Relaxed surfaces of LiO2Al7N6 (Pbam)

Miller indices refer to the conventional cell with roughly a = 5.0 Å, b = 43.0 Å, c = 3.1 Å. A slab's termination, or an adsorbate's site, needn't be the most stable one. Unless it was free, the lattice is the bulk crystal's, which may come from another functional.

A (120) slab (140 Al, 20 Li, 120 N and 40 O atoms), relaxed in r2SCAN:
320
Lattice="3.0887 0 0 0 44.165 0 0 0 40.5287" pbc="T T F"
O 1.544 43.636 7.294
N 0 41.015 7.446
Al 0 42.857 7.575
Al 1.544 40.25 7.985
Al 1.544 18.177 8.11
N 0 19.015 8.192
Al 0 37.34 8.269
N 1.544 38.341 8.298
Al 0 15.348 8.414
N 0 35.62 8.641
N 1.544 16.379 8.67
Al 1.544 12.892 8.884
O 1.544 24.174 9.051
Al 1.544 34.81 9.21
Li 1.544 44.014 9.248
N 0 13.797 9.436
N 1.544 32.96 9.388
Li 1.544 22.203 9.501
O 0 43.112 9.45
Al 0 24.81 9.603
Al 0 10.193 9.774
N 1.544 11.21 9.785
Al 0 32.118 9.937
N 0 8.441 9.964
Al 0 19.55 9.968
N 0 30.272 10.036
N 1.544 40.587 9.984
O 0 21.309 10.246
Al 1.544 38.764 10.202
Al 0 41.569 10.281
Al 1.544 29.42 10.544
Al 1.544 7.732 10.6
Al 1.544 16.866 10.618
N 1.544 27.545 10.591
N 1.544 18.742 10.735
Al 0 4.888 10.892
N 0 38.035 10.931
N 1.544 5.828 10.971
N 1.544 35.223 11.162
Al 0 14.24 11.265
O 0 25.137 11.274
N 0 16.109 11.358
Al 0 26.987 11.367
Al 0 36.189 11.426
Li 1.544 2.214 11.532
O 0 3.356 11.709
Al 1.544 11.638 11.723
O 1.544 0.459 11.859
N 0 32.598 11.853
N 1.544 13.476 11.986
Al 0 21.739 12.005
Al 1.544 33.61 12.109
Li 1.544 24.492 12.159
N 0 42.034 12.16
O 1.544 22.555 12.284
N 0 10.845 12.387
Al 0 43.878 12.392
N 1.544 8.078 12.531
N 1.544 29.938 12.494
Al 1.544 19.142 12.623
Al 0 30.961 12.749
Al 0 38.472 12.785
Al 1.544 6.288 12.943
Al 0 9.015 12.924
Al 1.544 41.289 12.878
N 0 20.133 12.981
Al 0 16.517 13.243
N 0 27.347 13.232
N 1.544 39.434 13.214
N 0 36.693 13.348
Al 0 3.63 13.507
Al 1.544 28.381 13.495
N 1.544 17.508 13.574
N 0 5.517 13.653
Al 1.544 13.881 13.845
O 1.544 24.955 14.031
N 1.544 34.089 13.998
O 1.544 3.017 14.1
Al 1.544 35.967 14.094
O 0 0.017 14.191
N 0 14.876 14.179
Al 0 11.26 14.338
Li 1.544 23.105 14.306
Al 0 25.839 14.289
Li 1.544 1.04 14.621
N 0 31.456 14.646
N 1.544 12.218 14.737
Al 0 33.335 14.739
N 0 9.441 14.777
N 1.544 41.706 14.797
Al 0 20.522 14.853
O 0 22.268 15.083
Al 1.544 39.836 15.057
Al 0 42.669 15.157
N 1.544 28.85 15.353
Al 1.544 30.731 15.409
Al 0 5.949 15.539
Al 1.544 17.907 15.459
Al 1.544 8.787 15.592
N 1.544 19.763 15.599
N 1.544 6.918 15.887
N 0 39.196 15.868
O 0 26.349 15.989
N 1.544 36.408 15.985
Al 0 15.278 16.063
Al 0 28.13 16.115
Li 1.544 3.316 16.156
N 0 17.14 16.201
Al 0 37.371 16.355
O 0 4.465 16.52
Al 1.544 12.628 16.627
N 0 33.791 16.634
O 1.544 1.497 16.69
N 1.544 14.505 16.794
Al 0 22.783 16.803
Li 1.544 25.558 16.802
Al 1.544 34.793 16.967
N 0 43.15 17.022
O 1.544 23.622 17.08
Al 0 0.836 17.323
N 1.544 31.176 17.288
N 1.544 9.178 17.439
N 0 11.913 17.365
Al 1.544 20.192 17.47
Al 0 32.187 17.609
Al 0 39.634 17.694
Al 1.544 7.331 17.801
N 0 21.193 17.804
Al 1.544 42.427 17.788
Al 0 10.111 17.903
N 0 28.552 17.959
Al 0 17.565 18.08
N 1.544 40.582 18.142
Al 0 4.741 18.301
Al 1.544 29.573 18.264
N 0 37.841 18.257
N 1.544 18.563 18.416
N 0 6.613 18.573
Al 1.544 14.941 18.678
O 1.544 26.118 18.723
O 1.544 4.108 18.938
N 1.544 35.251 18.853
N 0 15.937 19.029
Li 1.544 24.212 19.031
Al 0 26.984 18.98
Al 1.544 37.126 19.003
O 0 1.144 19.095
Al 0 12.356 19.267
Li 1.544 2.235 19.519
N 0 32.635 19.486
N 1.544 13.318 19.644
Al 0 34.504 19.609
N 0 10.527 19.736
Al 0 21.61 19.655
N 1.544 42.857 19.697
O 0 23.372 19.838
Al 1.544 40.988 19.978
N 1.544 30.016 20.123
Al 0 43.815 20.086
Al 1.544 31.884 20.238
Al 1.544 18.99 20.291
Al 0 7.058 20.443
N 1.544 20.857 20.405
Al 1.544 9.885 20.55
O 0 27.501 20.69
N 1.544 8.017 20.832
N 0 40.346 20.792
Al 0 16.37 20.92
Al 0 29.263 20.873
N 1.544 37.555 20.884
Li 1.544 4.474 21.01
N 0 18.239 21.043
Al 0 38.518 21.262
O 0 5.565 21.433
Al 1.544 13.747 21.526
Al 0 23.89 21.549
Li 1.544 26.662 21.497
N 0 34.937 21.5
O 1.544 2.601 21.591
N 1.544 15.623 21.675
O 1.544 24.755 21.805
Al 1.544 35.933 21.85
N 0 0.095 21.956
N 1.544 32.31 22.113
Al 0 1.967 22.228
N 0 13.032 22.272
Al 1.544 21.3 22.265
N 1.544 10.291 22.387
Al 0 33.308 22.449
N 0 22.322 22.569
Al 0 40.762 22.626
Al 1.544 8.446 22.741
N 0 29.68 22.725
Al 1.544 43.543 22.728
Al 0 11.239 22.835
Al 0 18.686 22.92
Al 1.544 30.681 23.059
N 1.544 41.696 23.09
Al 0 5.872 23.206
N 1.544 19.698 23.24
N 0 38.96 23.163
O 1.544 27.251 23.448
N 0 7.723 23.506
Al 1.544 16.081 23.562
Li 1.544 25.316 23.727
Al 0 28.09 23.726
N 1.544 36.368 23.735
O 1.544 5.212 23.839
N 0 17.083 23.895
Al 1.544 38.246 23.902
O 0 2.244 24.009
Al 0 13.502 24.174
N 0 33.733 24.327
Li 1.544 3.392 24.372
Al 0 22.743 24.414
N 1.544 14.465 24.543
O 0 24.524 24.54
Al 0 35.595 24.465
N 1.544 43.955 24.642
N 0 11.677 24.661
N 1.544 31.111 24.93
Al 1.544 42.086 24.937
Al 0 0.76 24.989
Al 1.544 20.142 25.12
Al 1.544 32.967 25.07
N 1.544 22.024 25.176
Al 0 8.204 25.372
O 0 28.605 25.446
Al 1.544 11.037 25.472
N 1.544 9.167 25.732
Al 0 30.351 25.676
Al 0 17.538 25.789
N 1.544 38.655 25.791
N 0 41.432 25.752
Li 1.544 5.668 25.907
N 0 19.418 25.882
Al 0 25.034 26.24
Li 1.544 27.769 26.222
Al 0 39.614 26.191
O 0 6.692 26.337
N 0 35.997 26.35
O 1.544 3.691 26.429
Al 1.544 14.907 26.434
N 1.544 16.785 26.53
O 1.544 25.918 26.498
Al 1.544 36.993 26.684
N 0 1.192 26.876
Al 0 3.079 27.021
Al 1.544 22.493 27.034
N 1.544 33.366 26.955
N 0 14.181 27.181
N 1.544 11.439 27.315
N 0 23.527 27.296
Al 0 34.357 27.286
N 0 30.74 27.548
Al 1.544 0.42 27.586
Al 0 41.859 27.605
Al 1.544 9.585 27.651
Al 0 12.402 27.744
Al 0 19.913 27.779
Al 1.544 31.732 27.905
N 1.544 20.935 28.035
N 1.544 42.795 27.998
Al 0 6.996 28.137
N 0 40.029 28.142
O 1.544 28.319 28.244
N 0 8.84 28.369
Al 1.544 17.264 28.42
Li 1.544 26.382 28.37
Al 0 29.135 28.524
N 1.544 37.397 28.543
O 1.544 6.249 28.67
N 0 18.276 28.676
O 0 3.352 28.82
Al 1.544 39.235 28.806
Li 1.544 4.494 28.996
Al 0 14.685 29.103
Al 0 23.887 29.162
N 0 34.764 29.171
O 0 25.737 29.255
Al 0 36.633 29.264
N 1.544 15.651 29.366
N 1.544 0.881 29.558
Al 0 1.821 29.636
N 0 12.839 29.598
N 1.544 32.131 29.793
N 1.544 23.329 29.937
Al 1.544 34.008 29.911
Al 1.544 43.141 29.929
Al 1.544 21.454 29.985
Al 0 9.304 30.248
Al 1.544 12.109 30.326
O 0 29.564 30.282
N 1.544 10.286 30.545
N 0 20.601 30.492
Al 0 18.755 30.591
Al 0 31.323 30.56
N 0 42.433 30.565
N 1.544 39.663 30.743
Al 0 40.68 30.755
Al 0 26.064 30.926
Li 1.544 28.67 31.028
O 0 7.761 31.078
N 1.544 17.914 31.141
N 0 37.076 31.093
Li 1.544 6.86 31.28
Al 1.544 16.063 31.319
O 1.544 26.699 31.478
Al 1.544 37.982 31.645
N 0 15.253 31.887
N 1.544 34.494 31.858
Al 0 35.525 32.114
N 1.544 12.533 32.231
Al 0 13.533 32.26
N 0 31.859 32.337
Al 1.544 32.697 32.419
Al 1.544 10.624 32.543
Al 0 8.016 32.954
N 0 9.858 33.083
O 1.544 7.237 33.235

A (130) slab (84 Al, 12 Li, 72 N and 24 O atoms), relaxed in r2SCAN with the first 68 atoms held:
192
Lattice="3.0887 0 0 0 45.5411 0 0 0 27.8555" pbc="T T F"
O 1.544 26.324 11.341
Li 1.544 3.706 11.435
N 0 31.305 11.725
Al 0 8.572 11.792
N 1.544 0.14 12.007
Al 1.544 32.357 11.984
N 1.544 38.081 12.009
Al 1.544 39.967 11.978
N 1.544 9.618 12.057
Al 1.544 15.333 12.086
N 1.544 17.219 12.055
Al 1.544 22.943 12.08
Al 0 1.187 12.273
N 0 23.994 12.339
Li 1.544 6.053 12.629
O 1.544 28.976 12.723
O 0 7.207 12.935
N 0 14.67 12.938
Al 0 29.859 12.932
N 0 35.532 12.892
Al 0 37.418 12.861
N 0 43.133 12.888
Al 0 12.784 12.969
Al 0 20.393 12.963
Al 1.544 44.18 13.147
N 1.544 21.44 13.222
Li 1.544 27.097 13.227
O 1.544 4.265 13.395
Al 1.544 34.87 13.743
N 1.544 12.121 13.821
Al 1.544 17.844 13.846
N 1.544 32.984 13.776
N 1.544 40.584 13.771
Al 1.544 10.234 13.853
Al 0 41.631 14.031
N 0 1.817 14.052
Al 0 3.7 14.105
N 0 18.891 14.105
Al 0 24.6 14.127
O 0 26.38 14.181
O 0 30.546 14.578
Al 0 32.326 14.632
Al 0 7.685 14.654
N 0 9.568 14.707
Al 0 15.295 14.729
N 0 38.035 14.654
Al 1.544 1.151 14.906
Al 1.544 39.083 14.913
N 1.544 44.805 14.938
N 1.544 16.342 14.988
Al 1.544 22.057 15.016
N 1.544 23.942 14.983
O 1.544 7.12 15.364
Li 1.544 29.829 15.532
N 1.544 35.486 15.537
Al 1.544 12.747 15.612
O 0 4.179 15.824
Al 0 27.067 15.828
Al 0 36.534 15.796
N 0 42.256 15.821
Al 0 44.142 15.79
N 0 13.794 15.871
Al 0 19.508 15.899
N 0 21.394 15.867
O 1.544 27.95 16.036
Li 1.544 5.332 16.13
N 0 32.932 16.42
Al 0 10.198 16.487
N 0 29.74 7.122
N 1.544 15.691 7.305
Al 0 7.12 7.433
N 1.544 7.965 7.382
N 1.544 36.559 7.379
N 1.544 44.128 7.368
Al 1.544 30.518 7.473
Al 1.544 38.291 7.483
Al 1.544 13.989 7.588
Al 1.544 21.538 7.69
N 0 22.353 7.69
Al 0 44.848 7.771
Al 0 35.779 8.067
Li 1.544 4.444 8.18
N 0 13.061 8.159
O 1.544 27.365 8.165
Al 0 28.247 8.22
O 0 5.569 8.259
N 0 33.989 8.343
N 0 41.541 8.275
Al 1.544 42.499 8.308
N 1.544 19.82 8.458
Al 0 18.877 8.608
Al 0 11.351 8.725
Li 1.544 25.637 8.665
O 1.544 2.755 8.807
Al 1.544 16.283 8.99
Al 1.544 33.303 9.016
Al 1.544 8.63 9.119
N 1.544 31.417 9.101
N 1.544 39.019 9.145
N 1.544 10.514 9.151
Al 0 40.104 9.349
N 0 0.264 9.378
Al 0 2.116 9.442
N 0 17.295 9.442
Al 0 23.07 9.406
O 0 24.805 9.503
O 0 28.948 9.916
Al 0 30.73 9.919
Al 0 6.068 10.005
N 0 7.969 9.978
N 0 36.435 9.977
Al 0 13.787 10.053
Al 1.544 37.416 10.215
N 1.544 43.213 10.246
Al 1.544 45.065 10.201
N 1.544 14.758 10.262
N 1.544 22.341 10.253
Al 1.544 20.509 10.379
O 1.544 5.528 10.675
Li 1.544 28.241 10.774
N 1.544 33.858 10.9
Al 1.544 11.117 11.022
Al 0 34.884 11.034
Al 0 42.528 11.031
N 0 12.17 11.056
N 0 19.76 11.102
O 0 2.59 11.175
Al 0 17.854 11.249
Al 0 25.478 11.161
N 0 40.642 11.179
N 1.544 11.235 16.644
Al 1.544 33.969 16.622
Al 1.544 41.632 16.635
N 1.544 1.768 16.735
N 1.544 18.845 16.705
Al 1.544 24.584 16.801
N 1.544 39.709 16.78
Al 0 2.84 16.936
Al 1.544 16.943 16.857
N 0 25.633 16.994
Li 1.544 7.665 17.406
O 1.544 30.563 17.405
O 0 8.756 17.504
Al 0 31.422 17.545
Al 0 38.972 17.509
N 0 16.263 17.629
N 0 37.115 17.638
N 0 44.76 17.615
Al 0 14.382 17.701
Al 0 22.084 17.665
Al 1.544 0.246 17.823
Li 1.544 28.607 17.802
N 1.544 23.092 17.919
O 1.544 5.751 17.988
N 1.544 42.211 18.432
Al 1.544 11.763 18.541
N 1.544 13.667 18.501
Al 1.544 19.391 18.535
N 1.544 34.534 18.497
Al 1.544 36.416 18.502
N 0 3.413 18.739
N 0 20.496 18.743
Al 0 5.407 18.85
Al 0 26.142 18.832
O 0 28.008 18.762
Al 0 43.259 18.864
N 0 11.035 19.159
Al 0 9.184 19.302
O 0 32.029 19.259
Al 0 33.8 19.258
Al 1.544 40.645 19.281
Al 1.544 2.755 19.359
N 0 39.683 19.425
Al 0 16.953 19.569
N 1.544 17.939 19.588
N 1.544 25.612 19.622
N 1.544 0.951 19.748
Al 1.544 23.768 19.839
O 1.544 8.528 19.867
Al 1.544 14.583 20.125
Li 1.544 31.269 20.115
N 1.544 37.161 20.207
Al 0 37.986 20.213
Al 0 0.027 20.288
Al 0 28.658 20.327
Al 0 21.241 20.4
O 0 5.793 20.485
N 0 15.342 20.501
N 0 22.983 20.505
N 0 43.845 20.557
Li 1.544 6.784 20.771
O 1.544 29.353 20.786

A (031) slab (112 Al, 16 Li, 96 N and 32 O atoms), relaxed in r2SCAN with the first 100 atoms held:
256
Lattice="4.9689 0 0 0 44.0187 0 0 0 27.2647" pbc="T T F"
Al 1.496 4.401 11.366
N 3.392 4.405 11.367
N 1.576 33.762 11.369
Al 3.473 33.766 11.37
Al 1.495 12.637 11.559
N 3.392 12.642 11.56
Li 4.021 41.986 11.56
O 1.087 42.097 11.584
N 0.908 6.154 11.743
Al 3.98 6.158 11.744
Al 0.911 20.836 11.745
O 4.1 20.944 11.768
N 0.909 14.389 11.937
Al 3.98 14.395 11.938
Al 0.988 29.047 11.933
N 4.061 29.051 11.934
N 1.578 22.558 12.116
Al 3.466 22.571 12.119
Al 0.981 37.28 12.126
N 4.062 37.293 12.129
Al 1.495 1.438 12.307
N 3.394 1.444 12.309
N 1.576 30.8 12.311
Al 3.473 30.804 12.312
Al 1.496 9.675 12.501
N 3.393 9.679 12.502
O 1.615 38.907 12.477
Al 3.396 39.015 12.5
N 0.908 3.191 12.685
Al 3.98 3.196 12.686
O 3.571 17.754 12.661
Li 1.536 17.865 12.685
N 0.908 11.427 12.879
Al 3.98 11.431 12.88
Al 0.989 26.085 12.875
N 4.061 26.09 12.876
Li 3.433 19.651 13.07
O 1.398 19.762 13.094
Al 0.989 34.321 13.069
N 4.061 34.326 13.07
N 1.576 27.838 13.253
Al 3.473 27.842 13.254
Al 1.573 42.521 13.255
O 3.354 42.628 13.278
Al 1.496 6.713 13.443
N 3.393 6.717 13.444
N 1.575 36.073 13.446
Al 3.474 36.079 13.448
N 0.907 0.224 13.626
Al 3.987 0.237 13.628
Al 1.503 14.946 13.636
N 3.391 14.958 13.639
N 0.908 8.466 13.821
Al 3.98 8.469 13.821
Al 0.989 23.122 13.817
N 4.06 23.128 13.818
O 0.869 16.573 13.987
Al 4.058 16.68 14.01
Al 0.989 31.359 14.011
N 4.061 31.363 14.012
N 1.576 24.875 14.195
Al 3.474 24.88 14.196
O 3.882 39.439 14.171
Li 0.948 39.55 14.195
Al 1.496 3.751 14.385
N 3.392 3.755 14.386
N 1.576 33.111 14.388
Al 3.473 33.116 14.389
Al 1.495 11.986 14.579
N 3.392 11.991 14.58
Li 4.021 41.336 14.58
O 1.087 41.447 14.603
N 0.908 5.503 14.763
Al 3.98 5.507 14.763
Al 0.911 20.186 14.765
O 4.1 20.294 14.788
N 0.909 13.739 14.956
Al 3.98 13.745 14.957
Al 0.988 28.397 14.953
N 4.061 28.401 14.954
N 1.578 21.908 15.135
Al 3.466 21.921 15.138
Al 0.981 36.63 15.146
N 4.062 36.643 15.149
Al 1.495 0.787 15.327
N 3.394 0.793 15.328
N 1.576 30.15 15.33
Al 3.473 30.154 15.331
Al 1.496 9.025 15.521
N 3.393 9.029 15.522
O 1.615 38.257 15.496
Al 3.396 38.365 15.52
N 0.908 2.541 15.704
Al 3.98 2.546 15.705
O 3.571 17.104 15.681
Li 1.536 17.215 15.705
N 0.908 10.777 15.898
Al 3.98 10.781 15.899
Al 0.989 25.435 15.895
N 4.061 25.439 15.896
N 4.096 35.685 7.036
O 3.351 43.986 7.116
Al 0.886 35.81 7.236
N 1.619 37.421 7.438
Al 1.686 43.951 7.504
N 0.904 1.523 7.584
Al 3.386 37.243 7.579
Al 4.124 1.369 7.753
N 4.083 32.695 7.992
Al 0.864 32.774 8.179
Al 3.5 34.412 8.24
N 3.358 5.073 8.346
N 1.596 34.442 8.299
Li 0.866 40.811 8.288
O 4.013 40.784 8.332
Al 1.592 5.197 8.544
N 3.354 13.32 8.539
Li 4.018 42.527 8.499
O 4.116 21.676 8.604
O 1.137 42.741 8.592
N 0.869 6.822 8.727
Al 1.595 13.446 8.738
Al 4.07 6.644 8.86
N 0.865 15.057 8.936
N 4.084 29.73 8.942
Al 0.815 21.634 8.981
Al 4.067 14.879 9.077
N 1.594 23.224 9.098
Al 0.866 29.801 9.119
Al 0.993 37.993 9.086
N 4.078 37.959 9.134
Al 3.502 31.454 9.199
Al 1.495 2.131 9.251
N 3.393 2.105 9.259
Al 3.347 23.075 9.251
N 1.6 31.471 9.262
N 3.365 10.328 9.496
O 1.642 39.575 9.506
Al 3.425 39.71 9.5
N 0.9 3.859 9.632
Al 3.97 3.874 9.612
Al 1.606 10.398 9.679
Al 3.947 12.056 9.75
N 0.885 12.075 9.798
O 3.453 18.439 9.791
Li 1.63 18.46 9.763
N 4.086 26.745 9.876
Li 3.456 20.177 9.998
N 4.054 34.974 10.043
O 1.356 20.415 10.063
Al 0.875 26.811 10.058
Al 3.508 28.481 10.137
Al 0.98 35.006 10.062
N 1.604 28.49 10.185
O 3.359 43.329 10.227
Al 1.587 43.167 10.279
Al 1.485 7.39 10.382
N 3.381 7.378 10.413
N 1.576 36.733 10.432
Al 3.477 36.731 10.433
N 0.918 0.901 10.59
Al 4.001 0.902 10.635
Al 1.494 15.64 10.583
N 3.377 15.609 10.625
N 0.89 9.124 10.792
Al 3.964 9.151 10.752
Al 1.003 23.8 10.777
N 4.073 23.783 10.772
O 0.851 17.23 10.983
Al 4.036 17.365 10.967
Al 0.972 32.028 11.017
N 4.054 32.012 10.997
Al 3.491 25.567 11.132
N 1.596 25.534 11.158
O 3.896 40.093 11.209
Li 0.93 40.191 11.183
Li 3.415 19.009 16.082
O 1.412 19.108 16.055
Al 1.007 33.634 16.133
N 4.081 33.667 16.107
Al 3.456 27.173 16.248
N 1.569 27.189 16.267
Al 1.55 41.839 16.298
O 3.335 41.974 16.283
N 3.395 6.047 16.476
Al 1.492 6.06 16.466
N 1.588 35.419 16.493
Al 3.488 35.401 16.488
Al 1.516 14.28 16.629
N 0.893 43.597 16.646
N 3.402 14.282 16.673
Al 3.976 43.565 16.686
Al 3.985 7.793 16.83
Al 0.993 22.469 16.832
N 4.061 22.467 16.833
N 0.916 7.819 16.865
O 0.875 15.872 17.036
Al 4.072 16.034 16.986
Al 1.024 30.72 17.127
N 4.089 30.711 17.079
N 1.569 24.227 17.221
Al 3.465 24.195 17.202
Al 3.359 32.39 17.206
O 3.84 38.787 17.201
Li 0.971 39.025 17.266
N 3.382 3.091 17.427
N 1.602 32.456 17.388
Al 1.485 3.077 17.462
Li 4.112 40.743 17.503
O 0.967 40.765 17.473
Al 1.485 11.293 17.647
N 3.379 11.322 17.619
N 0.898 4.838 17.8
Al 3.973 4.812 17.842
Al 0.941 19.488 17.765
O 4.127 19.625 17.76
N 0.909 13.074 17.995
Al 3.982 13.052 18.004
N 4.084 27.73 18.002
Al 0.862 36.127 18.014
N 1.594 21.241 18.131
Al 1.017 27.747 18.066
Al 3.35 29.4 18.145
Al 1.584 0.303 18.199
Al 3.478 21.207 18.179
N 4.079 35.978 18.167
N 3.352 0.129 18.337
N 1.6 29.471 18.323
Al 3.299 37.568 18.284
Al 4.074 1.75 18.519
N 3.375 8.367 18.604
N 0.872 1.875 18.722
Al 1.47 8.4 18.662
Al 4.1 10.043 18.719
O 3.623 16.454 18.675
O 1.631 37.526 18.661
Li 1.533 16.668 18.766
N 0.888 10.125 18.914
O 1.53 18.413 18.931
Li 3.352 18.385 18.977
Al 1.015 24.789 19.025
N 4.08 24.759 18.966
Al 3.349 26.427 19.086
Al 1.589 5.584 19.347
N 1.598 26.506 19.273
N 3.354 5.395 19.486
Al 1.637 13.798 19.507
Al 4.085 7.011 19.675
N 3.389 13.647 19.674
Al 0.901 21.958 19.686
Al 4.17 15.238 19.759
N 4.103 21.78 19.827
N 0.874 7.138 19.877
Al 3.371 23.391 20.029
O 0.867 15.2 20.148
N 1.612 23.515 20.228

A (120) slab (84 Al, 12 Li, 72 N and 24 O atoms), relaxed in r2SCAN with the first 112 atoms held:
192
Lattice="3.0887 0 0 0 44.165 0 0 0 30.8457" pbc="T T F"
Al 0 27.015 11.243
Li 1.544 2.221 11.3
N 0 16.013 11.309
N 1.544 35.318 11.265
Al 0 36.331 11.634
O 0 3.336 11.727
Al 1.544 11.507 11.747
O 1.544 0.362 11.871
N 1.544 13.386 11.916
Al 0 21.659 11.873
Li 1.544 24.436 11.873
N 0 32.689 11.872
O 1.544 22.514 12.174
Al 1.544 33.703 12.241
N 0 42.024 12.264
Al 0 8.878 12.354
N 0 10.757 12.523
Al 1.544 19.074 12.55
N 1.544 30.061 12.479
Al 0 43.89 12.518
Al 0 31.075 12.848
N 0 20.092 12.919
N 1.544 39.391 12.874
Al 1.544 6.249 12.962
Al 1.544 41.271 13.043
N 1.544 8.128 13.13
N 0 27.427 13.086
Al 0 16.444 13.156
Al 0 3.629 13.487
N 1.544 17.459 13.525
Al 1.544 28.445 13.455
N 0 36.762 13.481
N 0 5.496 13.74
Al 0 38.641 13.65
Al 1.544 13.816 13.763
O 1.544 25.005 13.83
O 1.544 2.992 14.133
N 0 14.83 14.132
Li 1.544 23.083 14.132
Al 0 25.861 14.131
N 1.544 34.134 14.088
O 0 0.018 14.277
Al 1.544 36.013 14.258
Al 0 11.188 14.37
Li 1.544 1.133 14.705
N 1.544 12.202 14.739
N 0 31.506 14.695
Al 0 20.504 14.761
Al 0 33.385 14.864
N 1.544 41.692 14.894
Al 1.544 8.56 14.977
O 0 22.269 15.004
N 0 9.574 15.346
N 1.544 28.878 15.303
Al 0 42.704 15.269
Al 1.544 17.881 15.375
N 1.544 19.759 15.543
Al 1.544 30.757 15.471
N 0 39.063 15.499
Al 0 5.933 15.576
O 0 26.369 15.841
Al 1.544 40.077 15.868
N 1.544 6.946 15.952
Al 0 15.253 15.981
Li 1.544 3.34 16.141
Al 0 28.133 16.085
N 1.544 36.436 16.106
N 0 17.131 16.151
Al 0 37.449 16.476
O 0 4.454 16.568
Al 1.544 12.625 16.588
O 1.544 1.48 16.713
Al 0 22.777 16.714
Li 1.544 25.554 16.714
N 0 33.807 16.713
N 1.544 14.504 16.757
O 1.544 23.633 17.016
Al 1.544 34.821 17.083
N 0 43.142 17.106
Al 0 9.996 17.195
N 1.544 31.179 17.32
Al 0 0.843 17.359
N 0 11.875 17.364
Al 1.544 20.192 17.391
Al 0 32.193 17.689
N 1.544 40.509 17.716
Al 1.544 7.367 17.803
N 0 21.21 17.76
N 0 28.545 17.927
Al 1.544 42.389 17.884
N 1.544 9.247 17.972
Al 0 17.562 17.998
Al 0 4.747 18.328
Al 1.544 29.563 18.296
N 0 37.88 18.323
N 1.544 18.577 18.367
Al 0 39.759 18.492
N 0 6.614 18.581
Al 1.544 14.934 18.605
O 1.544 26.123 18.672
N 1.544 35.252 18.93
O 1.544 4.11 18.974
N 0 15.948 18.974
Li 1.544 24.201 18.973
Al 0 26.979 18.973
O 0 1.136 19.119
Al 1.544 37.131 19.099
Al 0 12.306 19.212
Li 1.544 2.251 19.546
N 0 32.624 19.536
N 1.544 13.32 19.581
Al 0 21.622 19.603
N 0 31.624 7.088
Al 1.544 32.34 7.541
O 1.544 43.754 7.475
N 0 41.132 7.669
Al 0 42.987 7.754
N 1.544 28.995 7.859
Al 0 29.959 7.926
Al 1.544 40.267 8.155
N 1.544 38.425 8.262
N 0 26.338 8.51
Al 1.544 27.315 8.608
N 0 35.727 8.769
Al 0 37.564 8.772
O 1.544 23.831 9.208
N 1.544 33.076 9.248
Li 1.544 22.082 9.426
Al 0 24.74 9.379
Al 1.544 34.961 9.367
Li 1.544 44.043 9.533
O 0 43.155 9.608
Al 0 10.175 9.821
N 0 30.436 9.877
N 1.544 11.014 9.955
Al 0 32.304 10
Al 1.544 7.375 10.12
Al 0 19.345 10.091
O 0 21.073 10.131
N 1.544 40.609 10.116
N 0 8.399 10.417
Al 1.544 16.717 10.358
Al 0 41.602 10.406
N 1.544 27.78 10.536
Al 1.544 29.647 10.575
N 1.544 18.595 10.699
N 0 37.955 10.718
Al 0 4.821 10.754
Al 1.544 38.957 10.974
N 1.544 5.811 11.119
O 0 25.229 11.124
Al 0 14.218 11.405
Al 0 34.42 19.441
O 0 23.408 19.722
N 1.544 42.827 19.727
Al 1.544 9.68 19.872
N 0 10.682 20.127
N 1.544 30.042 20.146
Al 0 43.816 20.091
Al 1.544 18.99 20.271
N 1.544 20.857 20.309
Al 0 7.036 20.44
N 0 40.238 20.429
Al 1.544 31.921 20.488
N 1.544 8.029 20.73
O 0 27.564 20.715
Al 1.544 41.262 20.726
Al 0 16.334 20.846
Al 0 29.292 20.755
N 1.544 37.623 20.891
N 0 18.202 20.968
Al 0 38.462 21.025
O 0 5.482 21.238
Li 1.544 4.594 21.312
Li 1.544 26.555 21.419
Al 1.544 13.676 21.479
Al 0 23.897 21.467
N 1.544 15.561 21.598
O 1.544 24.807 21.637
Al 0 11.073 22.074
N 0 12.91 22.077
Al 1.544 21.322 22.238
N 0 22.299 22.336
N 1.544 10.212 22.584
Al 1.544 8.371 22.691
Al 0 18.678 22.92
N 1.544 19.642 22.986
Al 0 5.65 23.092
N 0 7.506 23.176
Al 1.544 16.297 23.304
O 1.544 4.884 23.371
N 0 17.014 23.757
